Relaxed point defects in AgAlTeSe (I212121)

Each is one defect in a periodic cell, named by the atoms that it adds and removes. Nearby atoms may have rearranged, and its site needn't be the most stable one. Unless it was free, the lattice is the bulk crystal's, which may come from another functional.

One Se vacancy (Ag12Al12Se11Te12, charge +2), relaxed in r2SCAN+rVV10:
47
Lattice="-3.0391 -9.4222 -5.6911 3.0391 -9.4222 5.6911 -12.1563 0 0" pbc="T T T"
Ag -8.982 -7.996 -4.453
Ag -2.769 -7.838 -4.455
Al -12.104 -11.056 -4.419
Al -6.034 -11.085 -4.321
Te -4.678 -9.282 -2.979
Te -10.806 -9.396 -2.865
Te -7.526 -12.627 -2.801
Te -7.544 -6.286 -2.832
Te -13.49 -6.163 -2.826
Te -1.369 -12.234 -2.546
Al -13.043 -14.655 -1.977
Ag -8.698 -10.496 -1.641
Ag -9.444 -4.686 -1.623
Al -6.081 -14.213 -1.319
Al -12.229 -7.856 -1.278
Al -6.022 -7.766 -1.326
Ag -3.473 -10.891 -1.177
Ag -2.974 -4.612 -1.184
Se -7.731 -3.007 -0.157
Se -1.716 -9.118 -0.09
Se -7.546 -15.636 -0.047
Se -1.565 -15.637 0.044
Se -4.556 -12.943 -0.001
Se -10.637 -6.544 0.005
Se -4.558 -6.41 0
Se -10.637 -0.356 -0.003
Se -4.55 -0.445 -0.007
Se -7.398 -9.126 0.078
Se -1.378 -3.011 0.157
Ag -5.631 -10.879 1.162
Ag -6.142 -4.615 1.184
Al -3.032 -14.217 1.315
Al -9.037 -7.865 1.272
Al -3.088 -7.763 1.321
Ag -0.429 -10.498 1.627
Ag 0.324 -4.666 1.637
Al -8.247 -14.633 1.956
Te -7.716 -12.238 2.56
Te -1.589 -12.629 2.795
Te -10.462 -9.413 2.846
Te -1.567 -6.286 2.831
Te -7.785 -6.172 2.822
Te -4.427 -9.281 2.975
Al -3.076 -11.087 4.318
Al -9.164 -11.061 4.413
Ag -0.107 -7.997 4.435
Ag -6.34 -7.842 4.447

One Se vacancy (Ag12Al12Se11Te12, charge -2), loosely relaxed in r2SCAN+rVV10:
47
Lattice="-3.0391 -9.4222 -5.6911 3.0391 -9.4222 5.6911 -12.1563 0 0" pbc="T T T"
Al -12.193 -10.902 -4.38
Ag -3.127 -7.621 -4.367
Al -6.128 -10.9 -4.329
Ag -9.302 -7.951 -4.243
Te -13.696 -12.579 -3.111
Te -13.393 -6.136 -2.995
Te -7.523 -12.535 -2.79
Te -4.651 -9.359 -2.814
Te -7.515 -6.272 -2.849
Te -10.713 -9.661 -2.581
Al -12.171 -7.826 -1.361
Ag -2.977 -4.681 -1.418
Al -6.048 -14.13 -1.299
Ag -2.9 -10.964 -1.329
Al -6.079 -7.786 -1.277
Al -12.313 -13.763 -1.136
Ag -8.942 -4.767 -1.047
Ag -9.474 -11.989 -0.85
Se -1.697 -15.476 -0.132
Se -4.561 -12.744 -0.005
Se -7.616 -9.119 -0.042
Se -1.507 -9.109 0.025
Se -10.643 -6.552 0.017
Se -4.562 -6.4 -0.016
Se -7.513 -2.747 0.025
Se -1.604 -2.744 -0.037
Se -4.585 -0.152 0.014
Se -10.634 -0.057 0.024
Se -7.514 -15.366 0.12
Ag -11.473 -12.398 0.843
Ag -0.178 -4.733 1.079
Al -8.996 -13.609 1.168
Al -3.066 -14.132 1.289
Ag -6.218 -10.962 1.316
Al -3.048 -7.782 1.255
Al -9.108 -7.849 1.372
Ag -6.201 -4.727 1.36
Te -10.555 -9.678 2.586
Te -1.556 -12.467 2.676
Te -4.458 -9.363 2.808
Te -1.615 -6.285 2.843
Te -7.867 -6.179 2.998
Te -7.54 -12.561 3.149
Ag 0.109 -8.036 4.22
Al -2.972 -10.925 4.311
Al -9.068 -10.881 4.397
Ag -5.973 -7.659 4.384

One Se vacancy (Ag12Al12Se11Te12, charge +1, atomic moments summing to 0.4 μB), relaxed in r2SCAN+rVV10:
47
Lattice="-3.0391 -9.4222 -5.6911 3.0391 -9.4222 5.6911 -12.1563 0 0" pbc="T T T"
Al -12.111 -11.075 -4.405
Ag -9.058 -7.865 -4.434
Ag -2.751 -7.862 -4.441
Al -6.054 -11.03 -4.336
Te -4.661 -9.3 -2.961
Te -10.846 -9.344 -2.884
Te -7.524 -12.58 -2.81
Te -13.501 -6.181 -2.821
Te -7.512 -6.242 -2.816
Te -13.272 -12.351 -2.456
Al -13.241 -14.959 -2.137
Ag -8.757 -10.463 -1.667
Ag -9.413 -4.568 -1.668
Ag -3.292 -11.027 -1.403
Al -6.081 -14.174 -1.307
Al -6.018 -7.782 -1.326
Al -12.267 -7.832 -1.248
Ag -2.98 -4.618 -1.194
Se -7.702 -2.98 -0.164
Se -7.594 -15.578 -0.124
Se -1.72 -9.153 -0.073
Se -4.558 -12.872 0
Se -10.633 -6.528 -0.004
Se -4.559 -6.425 0
Se -10.632 -0.387 -0.003
Se -4.555 -0.339 -0.002
Se -1.528 -15.583 0.116
Se -7.391 -9.152 0.071
Se -1.406 -2.979 0.162
Al -9.001 -7.829 1.243
Ag -6.127 -4.612 1.201
Al -3.032 -14.172 1.305
Al -3.097 -7.784 1.321
Ag -5.826 -11.027 1.404
Ag -0.352 -10.46 1.667
Ag 0.304 -4.579 1.659
Al -8.024 -14.962 2.135
Te -8.003 -12.352 2.448
Te -1.579 -12.585 2.805
Te -7.767 -6.176 2.815
Te -1.605 -6.241 2.806
Te -10.417 -9.344 2.879
Te -4.444 -9.307 2.958
Al -3.051 -11.037 4.332
Al -9.154 -11.077 4.401
Ag -6.361 -7.867 4.419
Ag -0.06 -7.87 4.412

One Se vacancy (Ag12Al12Se11Te12, charge -1, atomic moments summing to 0.5 μB), relaxed in r2SCAN+rVV10:
47
Lattice="-3.0391 -9.4222 -5.6911 3.0391 -9.4222 5.6911 -12.1563 0 0" pbc="T T T"
Al -12.157 -10.92 -4.371
Ag -3.127 -7.69 -4.396
Al -6.131 -10.905 -4.316
Ag -9.277 -7.951 -4.243
Te -13.636 -12.549 -2.983
Te -13.439 -6.177 -2.995
Te -7.509 -6.266 -2.871
Te -4.656 -9.365 -2.806
Te -7.548 -12.517 -2.745
Te -10.695 -9.648 -2.579
Ag -2.974 -4.678 -1.397
Al -6.055 -14.116 -1.287
Ag -2.915 -10.916 -1.278
Al -12.153 -7.811 -1.343
Al -6.084 -7.775 -1.28
Al -12.207 -13.848 -1.163
Ag -8.99 -4.715 -1.145
Ag -9.599 -12.031 -0.913
Se -1.621 -15.435 -0.119
Se -7.643 -9.1 -0.059
Se -4.559 -12.733 -0.004
Se -1.482 -9.084 0.049
Se -10.64 -6.496 0.015
Se -4.566 -6.39 -0.015
Se -7.519 -2.778 -0.011
Se -1.589 -2.781 -0.003
Se -4.57 -0.158 0.004
Se -10.635 -0.126 0.021
Se -7.552 -15.365 0.105
Ag -11.485 -12.347 0.908
Al -9.082 -13.736 1.163
Ag -0.124 -4.688 1.177
Al -3.064 -14.125 1.275
Ag -6.197 -10.913 1.275
Al -3.042 -7.76 1.259
Al -9.13 -7.836 1.353
Ag -6.17 -4.7 1.356
Te -10.574 -9.674 2.583
Te -1.548 -12.488 2.673
Te -4.453 -9.357 2.799
Te -1.62 -6.269 2.866
Te -7.601 -12.54 3.012
Te -7.811 -6.211 2.985
Ag 0.114 -8.004 4.217
Al -2.971 -10.907 4.295
Al -9.096 -10.91 4.381
Ag -5.981 -7.722 4.425

One Te vacancy (Ag12Al12Se12Te11, charge +2), loosely relaxed in r2SCAN+rVV10:
47
Lattice="-3.0391 -9.4222 -5.6911 3.0391 -9.4222 5.6911 -12.1563 0 0" pbc="T T T"
Ag -3.128 -7.928 -4.535
Al -6.066 -11.041 -4.373
Te -13.507 -6.445 -2.988
Te -7.508 -12.59 -2.863
Te -4.74 -9.379 -2.882
Te -13.593 -12.473 -2.748
Te -7.583 -6.128 -2.74
Al -6.07 -14.143 -1.361
Ag -2.939 -4.806 -1.386
Al -12.156 -14.134 -1.305
Al -6.126 -7.79 -1.348
Ag -3.204 -10.902 -1.237
Ag -9.046 -4.27 -1.156
Al -12.462 -7.314 -0.852
Ag -8.62 -11.299 -0.769
Se -4.491 -6.576 -0.072
Se -10.47 -6.415 -0.067
Se -10.654 -0.35 -0.067
Se -7.574 -15.49 -0.035
Se -1.535 -15.434 0.014
Se -10.623 -12.822 0.026
Se -4.558 -12.836 -0.021
Se -1.495 -9.142 0.011
Se -7.667 -9.046 -0.004
Se -1.528 -2.929 -0.037
Se -4.601 -0.338 0.027
Se -7.333 -2.878 0.238
Al -9.519 -2.24 0.749
Ag -5.558 -16.95 0.857
Ag -6.151 -10.983 1.082
Ag 0.072 -4.697 1.242
Al -9.076 -14.165 1.3
Al -3.045 -14.117 1.347
Ag 0.022 -10.989 1.27
Al -3.081 -7.901 1.36
Al -9.157 -7.823 1.417
Ag -5.938 -4.951 1.351
Te -1.571 -12.577 2.828
Te -7.739 -12.507 2.798
Te -4.525 -9.498 2.809
Te -1.615 -6.287 2.799
Te 1.494 -9.335 2.876
Te -7.705 -6.302 2.92
Al -9.234 -10.961 4.295
Al -3.031 -11.014 4.292
Ag -6.061 -7.898 4.433
Ag -0.147 -7.81 4.56

One Te vacancy (Ag12Al12Se12Te11, charge -2), loosely relaxed in r2SCAN+rVV10:
47
Lattice="-3.0391 -9.4222 -5.6911 3.0391 -9.4222 5.6911 -12.1563 0 0" pbc="T T T"
Ag -10.084 -8.724 -4.671
Al -11.676 -10.737 -4.499
Ag -2.983 -7.748 -4.372
Al -6.093 -11.027 -4.288
Te -7.539 -6.518 -3.074
Te -13.204 -12.344 -2.806
Te -4.596 -9.433 -2.819
Te -13.32 -6.469 -2.722
Te -7.618 -12.357 -2.626
Ag -10.578 -9.911 -2.22
Ag -9.082 -4.942 -1.429
Ag -2.957 -4.825 -1.388
Al -12.066 -14.14 -1.291
Al -6.127 -14.055 -1.267
Al -6.094 -7.843 -1.333
Ag -2.919 -11.019 -1.247
Al -11.811 -8.112 -1.078
Se -7.71 -9.17 -0.16
Se -7.558 -3.054 -0.197
Se -1.516 -15.461 -0.06
Se -10.467 -12.88 -0.053
Se -4.544 -12.769 0.038
Se -4.607 -6.48 0.013
Se -1.557 -2.933 0.033
Se -4.572 -0.3 0.029
Se -1.562 -9.099 0.131
Se -10.645 -0.322 0.096
Se -7.447 -15.485 0.172
Se -10.612 -6.401 0.228
Ag 0.218 -10.968 1.064
Ag -6.199 -10.85 1.247
Al -3.056 -14.187 1.318
Al -9.028 -7.823 1.333
Al -9.095 -14.205 1.39
Al -3.085 -7.78 1.37
Ag -6.033 -4.593 1.385
Ag 0.134 -4.439 1.503
Te -1.504 -12.597 2.719
Te -7.68 -12.569 2.879
Te -10.47 -9.431 2.856
Te -4.431 -9.442 2.887
Te -7.578 -6.348 2.935
Te -1.646 -6.167 2.867
Al -2.944 -11.107 4.32
Al -9.106 -11.019 4.437
Ag -0.057 -7.899 4.375
Ag -5.974 -7.914 4.646

One Te vacancy (Ag12Al12Se12Te11, charge +1, atomic moments summing to 0.5 μB), relaxed in r2SCAN+rVV10:
47
Lattice="-3.0391 -9.4222 -5.6911 3.0391 -9.4222 5.6911 -12.1563 0 0" pbc="T T T"
Ag -3.212 -7.821 -4.502
Al -6.055 -11.02 -4.391
Te -13.266 -6.684 -3.144
Te -7.477 -12.588 -2.879
Te -4.718 -9.393 -2.864
Te -13.63 -12.524 -2.8
Te -7.578 -6.14 -2.779
Al -6.124 -7.794 -1.355
Ag -2.651 -5.117 -1.381
Al -12.144 -14.109 -1.325
Al -6.025 -14.1 -1.337
Ag -3.071 -10.845 -1.221
Ag -9.074 -4.328 -1.152
Ag -8.608 -11.287 -0.792
Al -0.66 -6.827 -0.527
Se -10.444 -6.466 -0.166
Se -7.588 -15.414 -0.079
Se -1.543 -2.903 -0.076
Se -1.568 -15.384 -0.032
Se -10.662 -12.752 0.014
Se -4.509 -12.773 -0.012
Se -1.492 -9.054 0.006
Se -7.649 -9.038 0.009
Se -4.525 -6.571 -0.041
Se -10.679 -0.355 -0.02
Se -4.628 -0.336 0.052
Se -7.339 -2.893 0.215
Ag -5.536 -16.858 0.736
Al -9.572 -2.319 0.669
Ag -6.171 -10.982 1.103
Ag 0.015 -4.783 1.206
Al -9.151 -14.154 1.277
Ag -0.136 -10.961 1.296
Al -3.021 -14.081 1.369
Al -3.104 -7.94 1.365
Al -9.183 -7.771 1.374
Ag -5.994 -4.934 1.375
Te -7.764 -12.522 2.782
Te 1.505 -9.345 2.827
Te -1.465 -12.706 2.943
Te -4.51 -9.544 2.851
Te -1.638 -6.33 2.861
Te -7.698 -6.342 2.962
Al -2.976 -11.074 4.293
Al -9.22 -10.934 4.285
Ag -6.046 -7.939 4.495
Ag -0.101 -7.864 4.565

One Te vacancy (Ag12Al12Se12Te11, charge -1, atomic moments summing to 0.5 μB), loosely relaxed in r2SCAN+rVV10:
47
Lattice="-3.0391 -9.4222 -5.6911 3.0391 -9.4222 5.6911 -12.1563 0 0" pbc="T T T"
Ag -10.068 -8.676 -4.561
Al -11.728 -10.753 -4.356
Ag -3.022 -7.767 -4.395
Al -6.112 -11.014 -4.285
Te -7.559 -6.494 -3.048
Te -13.256 -12.408 -2.837
Te -4.611 -9.434 -2.82
Te -13.371 -6.409 -2.784
Te -7.625 -12.38 -2.647
Ag -10.372 -9.904 -2.13
Ag -9.03 -4.862 -1.387
Al -12.061 -14.145 -1.29
Al -6.126 -14.078 -1.293
Ag -2.962 -11.068 -1.292
Al -6.119 -7.861 -1.343
Ag -2.964 -4.815 -1.315
Al -11.869 -8.008 -1.238
Se -7.765 -9.205 -0.187
Se -1.518 -15.452 -0.058
Se -10.495 -12.811 -0.069
Se -7.55 -2.974 -0.093
Se -4.563 -12.784 0.027
Se -1.469 -9.162 0.02
Se -4.586 -6.542 0.006
Se -1.55 -2.892 0.032
Se -10.591 -6.455 0.138
Se -10.581 -0.275 0.126
Se -4.626 -0.264 0.069
Se -7.471 -15.478 0.168
Ag 0.131 -11.014 1.197
Ag -6.197 -10.854 1.224
Al -3.072 -14.192 1.312
Al -9.04 -7.849 1.345
Al -3.001 -7.828 1.309
Al -9.087 -14.13 1.361
Ag -6.008 -4.647 1.365
Ag 0.115 -4.506 1.413
Te -1.544 -12.638 2.78
Te -4.394 -9.453 2.831
Te -1.629 -6.192 2.84
Te -7.659 -12.544 2.894
Te -10.478 -9.426 2.892
Te -7.58 -6.359 2.929
Al -2.957 -11.083 4.334
Ag -0.08 -7.902 4.408
Al -9.066 -10.989 4.463
Ag -5.907 -7.921 4.616

One Te vacancy (Ag12Al12Se12Te11, charge -3, atomic moments summing to 0.4 μB), loosely relaxed in r2SCAN+rVV10:
47
Lattice="-3.0391 -9.4222 -5.6911 3.0391 -9.4222 5.6911 -12.1563 0 0" pbc="T T T"
Ag -10.131 -8.754 -4.702
Al -11.579 -10.825 -4.372
Ag -2.897 -7.806 -4.392
Al -6.109 -11.008 -4.293
Te -7.52 -6.503 -3.083
Te -13.315 -12.445 -2.849
Te -4.592 -9.422 -2.823
Te -13.319 -6.43 -2.727
Te -7.625 -12.318 -2.615
Ag -10.513 -9.98 -2.189
Ag -9.107 -4.948 -1.46
Ag -2.973 -4.836 -1.38
Al -12.093 -14.139 -1.303
Al -6.128 -14.003 -1.271
Al -6.089 -7.833 -1.338
Ag -2.886 -10.985 -1.239
Al -11.717 -8.091 -1.147
Se -7.715 -9.15 -0.164
Se -7.555 -3.084 -0.218
Se -10.507 -12.85 -0.07
Se -1.488 -15.476 -0.019
Se -4.504 -12.748 0.025
Se -4.617 -6.482 0.029
Se -1.6 -2.932 0.024
Se -4.574 -0.273 0.027
Se -7.449 -15.414 0.149
Se -1.52 -9.059 0.077
Se -10.589 -0.397 0.131
Se -10.598 -6.369 0.242
Ag 0.182 -10.939 1.076
Ag -6.214 -10.884 1.207
Al -3.035 -14.168 1.32
Al -9.02 -7.797 1.344
Al -3.087 -7.816 1.342
Al -9.112 -14.172 1.356
Ag -6.045 -4.566 1.408
Ag 0.003 -4.498 1.507
Te -1.512 -12.57 2.741
Te -4.451 -9.465 2.836
Te -7.706 -12.553 2.873
Te -10.454 -9.422 2.86
Te -1.699 -6.206 2.887
Te -7.556 -6.36 2.972
Al -2.98 -11.07 4.341
Ag -0.034 -7.88 4.377
Al -9.105 -11.014 4.482
Ag -5.943 -7.955 4.69

One Al vacancy (Ag12Al11Se12Te12, charge -3), loosely relaxed in r2SCAN+rVV10:
47
Lattice="-3.0391 -9.4222 -5.6911 3.0391 -9.4222 5.6911 -12.1563 0 0" pbc="T T T"
Ag -9.052 -7.849 -4.63
Al -12.139 -11.035 -4.38
Al -6.09 -11.016 -4.379
Ag -3.023 -7.834 -4.334
Te -10.687 -9.392 -2.966
Te -7.524 -6.275 -2.934
Te -13.577 -12.574 -2.842
Te -7.492 -12.563 -2.824
Te -4.72 -9.423 -2.83
Te -13.524 -6.26 -2.784
Al -5.937 -14.125 -1.356
Al -12.15 -14.151 -1.321
Ag -9.131 -10.949 -1.291
Al -12.144 -7.976 -1.294
Al -6.085 -7.741 -1.287
Ag -9.155 -4.73 -1.302
Ag -2.895 -10.833 -1.224
Ag -3.272 -4.853 -1.207
Se -4.539 -0.343 -0.08
Se -7.594 -15.38 -0.043
Se -1.516 -15.449 0.01
Se -10.633 -12.826 0.001
Se -4.529 -12.722 0.014
Se -7.61 -9.156 0.004
Se -10.627 -6.561 0.005
Se -7.597 -2.974 0.031
Se -1.536 -2.942 0.004
Se -10.653 -0.283 0.033
Se -1.484 -9.071 0.066
Se -4.555 -6.701 0.089
Ag -0.009 -10.911 1.133
Ag -5.943 -4.799 1.16
Al -9.105 -14.149 1.326
Al -3.03 -14.078 1.303
Al -9.114 -7.855 1.346
Ag -5.99 -10.865 1.461
Ag -0.088 -4.823 1.462
Te -1.875 -6.368 2.75
Te -7.725 -12.516 2.834
Te -1.595 -12.547 2.829
Te -4.232 -9.324 2.783
Te -10.567 -9.39 2.9
Te -7.665 -6.295 2.877
Al -3.159 -11.005 4.308
Ag -0.15 -7.691 4.345
Al -9.166 -10.997 4.408
Ag -5.975 -7.984 4.36

One Al vacancy (Ag12Al11Se12Te12, charge -2, atomic moments summing to 0.6 μB), relaxed in r2SCAN+rVV10:
47
Lattice="-3.0391 -9.4222 -5.6911 3.0391 -9.4222 5.6911 -12.1563 0 0" pbc="T T T"
Ag -9.064 -7.868 -4.563
Al -12.157 -11.033 -4.378
Al -6.049 -11.028 -4.361
Ag -3.009 -7.801 -4.308
Te -13.618 -12.629 -2.887
Te -7.495 -12.588 -2.854
Te -10.707 -9.419 -2.936
Te -7.522 -6.272 -2.915
Te -4.695 -9.421 -2.82
Te -13.525 -6.218 -2.747
Al -6.017 -14.175 -1.346
Al -12.154 -14.145 -1.326
Ag -9.109 -10.968 -1.295
Ag -2.854 -10.852 -1.257
Al -12.177 -7.984 -1.292
Al -6.075 -7.745 -1.292
Ag -9.167 -4.743 -1.282
Ag -3.321 -4.836 -1.205
Se -7.619 -15.424 -0.005
Se -1.51 -15.436 0.027
Se -10.626 -12.823 -0.007
Se -4.532 -12.761 -0.043
Se -7.599 -9.16 0.001
Se -10.634 -6.584 0.004
Se -1.521 -2.974 0.006
Se -7.606 -2.902 -0.033
Se -10.669 -0.268 0.048
Se -4.491 -0.304 -0.04
Se -1.505 -9.088 0.083
Se -4.565 -6.696 0.104
Ag 0.015 -10.91 1.124
Ag -5.982 -4.755 1.076
Al -9.1 -14.123 1.343
Al -3.045 -14.075 1.311
Ag -5.91 -10.829 1.344
Al -9.105 -7.867 1.36
Ag -0.119 -4.927 1.388
Te -7.659 -12.48 2.814
Te -1.606 -12.512 2.814
Te -4.234 -9.195 2.832
Te -1.921 -6.507 2.787
Te -7.664 -6.26 2.841
Te -10.555 -9.41 2.902
Al -3.075 -10.939 4.33
Al -9.145 -11.012 4.404
Ag -6.079 -7.949 4.406
Ag -0.08 -7.69 4.379

One interstitial Se atom (Ag12Al12Se13Te12, charge -2), relaxed in r2SCAN+rVV10:
49
Lattice="-3.0391 -9.4222 -5.6911 3.0391 -9.4222 5.6911 -12.1563 0 0" pbc="T T T"
Al -12.307 -10.871 -4.325
Ag -3.153 -7.876 -4.292
Ag -8.905 -7.786 -4.32
Te -4.789 -9.628 -3.014
Te -10.776 -9.308 -2.88
Te -13.622 -6.268 -2.807
Te -1.477 -12.473 -2.704
Te -7.331 -6.25 -2.69
Te -7.443 -12.236 -2.22
Ag -2.768 -4.109 -1.88
Al -12.198 -14.216 -1.379
Al -6.184 -14.245 -1.297
Al -6.04 -8.111 -1.325
Al -12.189 -7.8 -1.286
Ag -9.171 -4.669 -1.34
Ag -3.317 -10.961 -1.119
Al -5.819 -1.942 -1.128
Ag -9.584 -10.873 -1.014
Se -1.524 -15.603 -0.095
Se -1.265 -2.791 -0.078
Se -4.553 -13.075 -0.001
Se -10.651 -13.043 0.023
Se -1.442 -9.253 -0.045
Se -7.685 -9.244 0.032
Se -4.554 -6.919 -0.02
Se -10.641 -6.481 0.003
Se -4.567 -3.696 0.028
Se -4.558 -0.189 -0.008
Se -10.635 -0.048 -0.006
Se -7.59 -15.606 0.081
Se -7.872 -2.791 0.05
Ag 0.444 -10.838 1.021
Ag -5.8 -10.951 1.093
Al -3.294 -1.931 1.132
Al -2.923 -14.244 1.293
Al -3.08 -8.103 1.308
Al -9.072 -7.781 1.286
Ag 0.04 -4.641 1.317
Al -9.059 -14.217 1.373
Ag -6.402 -3.984 1.939
Te -1.648 -12.263 2.257
Te -7.63 -12.47 2.693
Te -1.786 -6.244 2.673
Te -7.62 -6.243 2.789
Te -10.481 -9.295 2.878
Te -4.316 -9.63 2.991
Al -8.964 -10.877 4.318
Ag -5.957 -7.881 4.269
Ag -0.215 -7.778 4.305

One interstitial Se atom (Ag12Al12Se13Te12, charge -1, atomic moments summing to 0.7 μB), relaxed in r2SCAN+rVV10:
49
Lattice="-3.0391 -9.4222 -5.6911 3.0391 -9.4222 5.6911 -12.1563 0 0" pbc="T T T"
Al -6.271 -11.216 -4.554
Al -12.292 -10.89 -4.328
Ag -3.131 -7.868 -4.323
Ag -8.951 -7.758 -4.296
Te -4.775 -9.582 -2.978
Te -10.767 -9.34 -2.877
Te -13.597 -6.29 -2.821
Te -1.461 -12.487 -2.716
Te -7.361 -6.234 -2.682
Te -7.497 -12.302 -2.357
Ag -2.771 -4.222 -1.736
Al -12.206 -14.22 -1.365
Al -6.152 -14.24 -1.307
Al -6.038 -8.051 -1.312
Al -12.187 -7.845 -1.287
Ag -9.222 -4.692 -1.324
Ag -3.291 -10.983 -1.16
Ag -9.526 -10.881 -1.003
Se -1.533 -15.584 -0.068
Se -10.645 -13.039 0.011
Se -4.557 -13.032 0.002
Se -7.644 -9.26 0.024
Se -1.48 -9.264 -0.042
Se -4.557 -6.829 -0.006
Se -10.639 -6.532 -0.001
Se -4.566 -3.559 0.023
Se -7.863 -2.803 0.014
Se -1.266 -2.809 -0.031
Se -10.641 -0.084 -0.007
Se -4.555 -0.106 -0.007
Se -7.584 -15.589 0.053
Ag 0.384 -10.867 1.003
Ag -5.835 -10.971 1.142
Al -2.955 -14.237 1.305
Al -3.076 -8.051 1.301
Al -9.076 -7.833 1.28
Ag 0.105 -4.679 1.31
Al -9.055 -14.218 1.354
Ag -6.392 -4.116 1.801
Te -1.595 -12.329 2.389
Te -7.648 -12.488 2.708
Te -1.753 -6.229 2.668
Te -7.652 -6.281 2.806
Te -10.497 -9.334 2.863
Te -4.332 -9.59 2.963
Al -8.987 -10.897 4.315
Ag -5.98 -7.887 4.304
Ag -0.162 -7.757 4.279
Al -2.84 -11.223 4.554

One interstitial Te atom (Ag12Al12Se12Te13, charge -2), relaxed in r2SCAN+rVV10:
49
Lattice="-3.0391 -9.4222 -5.6911 3.0391 -9.4222 5.6911 -12.1563 0 0" pbc="T T T"
Ag -8.973 -7.753 -4.523
Al -12.185 -10.958 -4.378
Ag -2.895 -7.907 -4.417
Al -6.109 -11.314 -4.317
Ag -9.379 -12.804 -3.319
Te -4.651 -9.523 -3.066
Te -10.714 -9.331 -2.933
Te -13.594 -12.527 -2.807
Te -7.376 -6.379 -2.77
Te -13.497 -6.282 -2.84
Al -6.18 -14.182 -1.752
Te -7.216 -11.776 -1.592
Ag -9.114 -4.723 -1.391
Al -12.189 -14.195 -1.33
Al -6.18 -8.272 -1.32
Al -12.144 -7.872 -1.314
Ag -2.952 -4.679 -1.317
Ag -3.304 -11.078 -1.223
Ag -9.797 -11.024 -1.026
Se -7.544 -15.514 -0.169
Se -4.384 -13.252 -0.152
Se -4.539 -7.052 -0.207
Se -1.248 -2.746 -0.195
Se -1.445 -15.658 -0.058
Se -1.436 -9.365 -0.126
Se -10.754 -6.381 -0.033
Se -7.916 -9.088 0.116
Se -7.671 -2.929 0.06
Se -4.634 -0.46 0.123
Se -10.826 -13.034 0.271
Ag -5.739 -11.079 0.782
Al -2.972 -8.084 1.203
Te -3.975 -4.296 1.25
Al -2.892 -14.33 1.315
Al -8.965 -14.208 1.273
Ag 0.189 -10.84 1.331
Al -9.177 -7.545 1.33
Ag -0.16 -4.642 1.317
Te -7.504 -12.493 2.61
Te -4.452 -9.592 2.744
Te -7.581 -6.019 2.719
Te -1.587 -12.57 2.776
Te -1.533 -6.575 2.818
Te -10.417 -9.248 2.916
Al -8.879 -10.921 4.206
Ag -6.02 -7.794 4.162
Al -3.07 -11.114 4.378
Ag -0.134 -8.087 4.602
Se -7.435 -9.578 5.574

One interstitial Te atom (Ag12Al12Se12Te13, charge -1, atomic moments summing to 0.7 μB), relaxed in r2SCAN+rVV10:
49
Lattice="-3.0391 -9.4222 -5.6911 3.0391 -9.4222 5.6911 -12.1563 0 0" pbc="T T T"
Ag -8.951 -7.791 -4.492
Al -6.052 -11.272 -4.433
Al -12.208 -10.955 -4.388
Ag -2.921 -7.892 -4.411
Ag -9.521 -12.77 -3.297
Te -4.653 -9.535 -3.038
Te -10.715 -9.349 -2.938
Te -13.602 -12.518 -2.799
Te -13.499 -6.291 -2.834
Te -7.396 -6.311 -2.795
Al -6.148 -14.228 -1.589
Te -7.314 -11.869 -1.642
Al -12.207 -14.223 -1.355
Al -6.111 -8.102 -1.391
Ag -9.154 -4.705 -1.365
Al -12.136 -7.882 -1.323
Ag -3.02 -4.762 -1.253
Ag -3.277 -11.042 -1.195
Ag -9.859 -11 -0.975
Se -4.45 -6.937 -0.198
Se -1.278 -2.838 -0.227
Se -1.475 -15.653 -0.061
Se -7.557 -15.581 -0.126
Se -4.407 -13.172 -0.11
Se -1.426 -9.349 -0.098
Se -7.74 -9.105 0.043
Se -10.69 -6.454 -0.036
Se -7.691 -2.908 0.032
Se -4.599 -0.429 0.072
Se -10.839 -13.08 0.253
Ag -5.78 -11.052 0.83
Al -2.931 -8.048 1.234
Al -2.879 -14.286 1.312
Al -8.981 -14.234 1.272
Ag 0.172 -10.894 1.311
Al -9.091 -7.632 1.295
Ag -0.061 -4.666 1.289
Te -4.075 -4.215 1.36
Te -7.521 -12.512 2.595
Te -4.436 -9.552 2.747
Te -7.578 -6.048 2.708
Te -1.569 -12.574 2.81
Te -10.39 -9.297 2.848
Te -1.514 -6.501 2.818
Al -8.902 -10.961 4.192
Ag -6.065 -7.829 4.177
Al -3.07 -11.094 4.368
Ag -0.084 -8.078 4.522
Se -7.498 -9.6 5.582

One interstitial Al atom (Ag12Al13Se12Te12, charge +3), loosely relaxed in r2SCAN+rVV10:
49
Lattice="-3.0391 -9.4222 -5.6911 3.0391 -9.4222 5.6911 -12.1563 0 0" pbc="T T T"
Al -12.358 -10.968 -4.372
Al -5.857 -11.041 -4.406
Ag -2.973 -7.828 -4.382
Ag -9.125 -7.588 -4.413
Al -9.13 -11.048 -4.061
Te -10.856 -9.293 -2.962
Te -7.338 -12.634 -2.892
Te -4.621 -9.412 -2.864
Te -13.595 -12.528 -2.756
Te -13.554 -6.253 -2.803
Te -7.422 -6.248 -2.795
Ag -9.424 -4.996 -1.46
Ag -9.146 -10.973 -1.449
Al -12.089 -14.096 -1.322
Al -6.12 -7.945 -1.325
Ag -3.122 -10.977 -1.212
Ag -3.151 -4.762 -1.241
Al -6.028 -14.314 -1.118
Al -12.266 -7.763 -1.147
Se -10.528 -12.778 -0.051
Se -4.537 -6.672 -0.054
Se -1.484 -3.004 -0.07
Se -7.75 -15.482 -0.034
Se -4.57 -12.856 0.035
Se -7.684 -9.244 -0.046
Se -1.518 -9.244 0.048
Se -10.728 -0.243 -0.031
Se -1.383 -15.371 0.097
Se -10.68 -6.584 0.138
Se -7.549 -2.813 0.1
Se -4.646 -0.368 0.139
Ag 0.111 -11.029 1.206
Ag -6.016 -10.92 1.168
Ag -5.894 -4.859 1.247
Al -2.997 -14.111 1.337
Al -3.043 -7.918 1.337
Ag 0.052 -4.667 1.334
Al -9.086 -14.076 1.393
Al -9.121 -7.928 1.384
Te -7.61 -12.482 2.824
Te -1.56 -12.538 2.817
Te -1.681 -6.252 2.819
Te -7.71 -6.232 2.766
Te -10.602 -9.441 2.906
Te -4.529 -9.377 2.876
Al -3.053 -10.99 4.193
Ag 0.289 -7.446 4.216
Al -9.141 -11.033 4.34
Ag -6.26 -7.854 4.391
